Relaxed surfaces of BiSr2VO6 (Cmc21)

Miller indices refer to the conventional cell with roughly a = 9.2 Å, b = 12.2 Å, c = 5.8 Å. A slab's termination, or an adsorbate's site, needn't be the most stable one. Unless it was free, the lattice is the bulk crystal's, which may come from another functional.

A (010) slab (4 Bi, 24 O, 8 Sr and 4 V atoms), relaxed in r2SCAN:
40
Lattice="5.7152 0 0 0 9.4114 0 0 0 27.5875" pbc="T T F"
O 3.38 3.295 7.961
O 3.38 6.116 7.961
O 0.047 4.706 8.617
V 4.036 4.706 8.6
Sr 1.493 2.968 9.451
Sr 1.493 6.443 9.451
Bi 4.309 0 9.68
O 3.344 4.706 10.244
O 0.016 1.344 10.666
O 2.881 1.327 10.677
O 0.016 8.067 10.666
O 2.881 8.084 10.677
O 0.539 4.706 11.477
Bi 1.476 0 11.728
Sr 4.282 2.894 12.037
Sr 4.282 6.518 12.037
V 1.142 4.706 13.087
O 2.854 4.706 13.172
O 3.299 1.389 13.785
O 0.442 3.316 13.802
O 0.442 6.095 13.802
O 3.299 8.022 13.785
O 5.711 0 14.415
V 3.999 0 14.5
Sr 1.425 1.812 15.55
Sr 1.425 7.599 15.55
Bi 4.334 4.706 15.859
O 3.396 0 16.11
O 0.024 3.378 16.911
O 2.874 3.361 16.921
O 0.024 6.033 16.911
O 2.874 6.05 16.921
O 0.487 0 17.343
Bi 1.452 4.706 17.908
Sr 4.351 1.737 18.137
Sr 4.351 7.674 18.137
V 1.179 0 18.987
O 2.905 0 18.971
O 0.522 1.411 19.626
O 0.522 8.001 19.626

A (130) slab (6 Bi, 36 O, 12 Sr and 6 V atoms), relaxed in r2SCAN:
60
Lattice="5.7152 0 0 0 15.398 0 0 0 25.8029" pbc="T T F"
O 3.418 4.535 7.85
O 0.054 13.349 7.912
Sr 4.322 15.34 7.962
Bi 4.302 8.181 8.196
O 2.851 9.751 8.549
O 5.621 9.772 8.728
O 3.312 1.882 8.758
O 2.767 13.756 8.832
O 0.035 3.371 8.925
V 4.037 3.453 8.956
Sr 1.499 5.374 9.225
Sr 4.242 11.668 9.21
V 1.071 13.798 9.195
O 0.511 0.006 9.504
O 0.063 7.273 9.602
O 2.922 7.312 9.651
Bi 1.47 9.008 10
Sr 1.463 2.084 10.501
O 3.393 3.984 10.48
O 0.625 12.802 10.497
Sr 4.35 6.578 11.514
O 3.42 11.219 11.497
O 0.557 4.582 11.621
Bi 4.398 14.983 11.978
O 2.911 1.212 12.34
O 0.046 1.237 12.396
O 3.405 8.628 12.567
O 0.057 10.155 12.688
V 4.066 10.194 12.708
Sr 1.458 12.215 12.816
Sr 4.316 3.183 12.987
V 1.208 5.204 13.095
O 2.915 5.243 13.115
O 0.548 6.77 13.236
O 2.904 14.161 13.406
O 0.053 14.186 13.463
Bi 1.54 0.415 13.824
O 3.415 10.816 14.182
O 0.562 4.179 14.306
Sr 1.493 8.82 14.289
O 3.482 2.596 15.306
O 0.535 11.414 15.323
Sr 4.32 13.314 15.302
Bi 4.328 6.39 15.803
O 0.064 8.086 16.151
O 2.92 8.125 16.201
O 3.369 15.392 16.299
V 3.929 1.6 16.607
Sr 1.385 3.73 16.593
Sr 4.357 10.024 16.578
V 1.179 11.945 16.847
O 2.893 12.027 16.878
O 5.625 1.642 16.971
O 0.454 13.516 17.045
O 2.763 5.626 17.075
O 5.709 5.647 17.253
Bi 1.444 7.217 17.607
Sr 1.465 0.058 17.841
O 2.912 2.049 17.891
O 0.56 10.863 17.952

A (110) slab (4 Bi, 24 O, 8 Sr and 4 V atoms), relaxed in r2SCAN:
40
Lattice="5.7152 0 0 0 7.7426 0 0 0 29.5221" pbc="T T F"
O 0.686 6.121 7.919
Sr 1.294 0.729 8.049
O 0.589 3.172 7.957
V 1.14 4.655 8.682
O 2.807 4.627 8.94
Sr 4.336 2.909 9.708
O 2.883 0.776 9.807
O 0.008 0.862 9.999
O 0.34 4.625 10.235
Bi 4.395 6.872 10.367
Bi 1.541 0.802 11.62
O 3.297 3.297 11.89
O 2.911 6.876 12.018
O 0.042 6.989 12.123
Sr 1.415 4.94 12.43
O 0.006 3.036 13.34
V 4.009 3.067 13.428
O 3.356 1.633 14.089
Sr 4.284 7.062 14.098
O 3.382 4.343 14.395
O 0.525 5.422 15.127
O 0.498 0.39 15.433
Sr 1.427 2.703 15.424
V 1.152 6.698 16.094
O 2.864 6.729 16.182
Sr 4.273 4.825 17.092
O 2.899 2.776 17.399
O 0.053 2.889 17.504
O 0.439 6.468 17.632
Bi 4.399 1.22 17.902
Bi 1.538 2.893 19.155
O 3.198 5.14 19.287
O 2.865 1.161 19.523
O 0.025 1.247 19.715
Sr 1.478 6.857 19.814
O 5.665 5.138 20.583
V 3.998 5.11 20.84
Sr 4.152 1.293 21.473
O 3.544 3.644 21.603
O 3.447 6.593 21.565

A (221) slab (8 Bi, 48 O, 16 Sr and 8 V atoms), relaxed in r2SCAN with the first 32 atoms held:
80
Lattice="7.7426 0 0 2.0226 13.6568 0 0 0 28.1495" pbc="T T F"
O 4.343 2.23 12.07
O 8.994 11.904 12.116
O 1.641 2.05 12.336
O 2.793 8.302 12.404
V 6.685 6.154 12.494
Sr 6.963 13.253 12.589
O 8.124 5.244 12.672
Sr 7.076 2.882 12.785
Bi 8.949 9.812 12.817
O 5.422 5.073 12.943
V 3.08 2.252 13.24
Sr 2.689 5.989 13.254
Bi 2.839 12.888 13.334
O 6.713 7.598 13.414
Sr 4.825 9.276 13.45
O 6.876 0.599 13.741
O 2.889 10.734 13.907
O 6.437 11.234 13.955
O 3.328 0.844 14.18
O 3.053 3.673 14.194
O 6.972 3.031 15.244
O 4.343 7.013 15.198
O 1.641 6.834 15.463
O 2.793 13.085 15.532
V 6.685 10.937 15.622
Sr 4.941 4.379 15.717
O 8.124 10.028 15.8
Bi 6.926 0.939 15.944
Sr 7.076 7.666 15.912
O 5.422 9.856 16.071
V 3.08 7.035 16.368
Sr 2.689 10.773 16.382
O 0.135 0.88 8.744
O 5.047 1.863 8.954
O 1.282 7.213 9.122
O 6.659 11.082 9.111
O 3.77 11.143 9.213
O 2.618 3.719 9.26
V 6.596 1.622 9.626
Sr 2.565 1.376 9.69
Sr 7.054 8.633 9.676
Sr 9.182 12.028 9.669
Bi 1.246 5.114 9.884
V 5.229 11.281 10.056
Bi 2.883 8.146 10.205
O 7.006 3.167 10.334
Sr 4.738 4.243 10.299
O 9.033 9.589 10.614
O 6.4 6.501 10.846
O 6.418 0.514 10.891
O 2.956 5.968 10.875
O 5.224 12.812 10.859
O 5.364 9.915 11.137
Sr 2.837 0.404 16.525
Bi 0.809 3.947 16.492
O 6.695 12.349 16.607
O 6.918 5.343 16.994
O 0.865 1.851 17.081
O 4.452 2.423 17.138
O 3.338 5.619 17.311
O 3.061 8.428 17.365
O 6.8 7.824 18.314
O 4.24 11.79 18.355
O 9.236 11.602 18.451
V 4.547 2.099 18.821
Sr 4.96 9.421 18.757
O 0.783 4.147 18.856
O 3.292 0.945 19.059
O 6.02 1.256 19.144
Bi 7.012 5.747 19.124
Sr 7.021 12.505 19.111
Bi 8.444 8.972 19.233
Sr 0.733 1.633 19.478
V 2.891 11.729 19.469
Sr 2.759 5.3 19.575
O 4.313 3.498 19.761
O 6.934 10.194 19.912
O 8.665 6.838 19.979
O 3.06 10.207 20.216
O 2.764 13.081 20.459
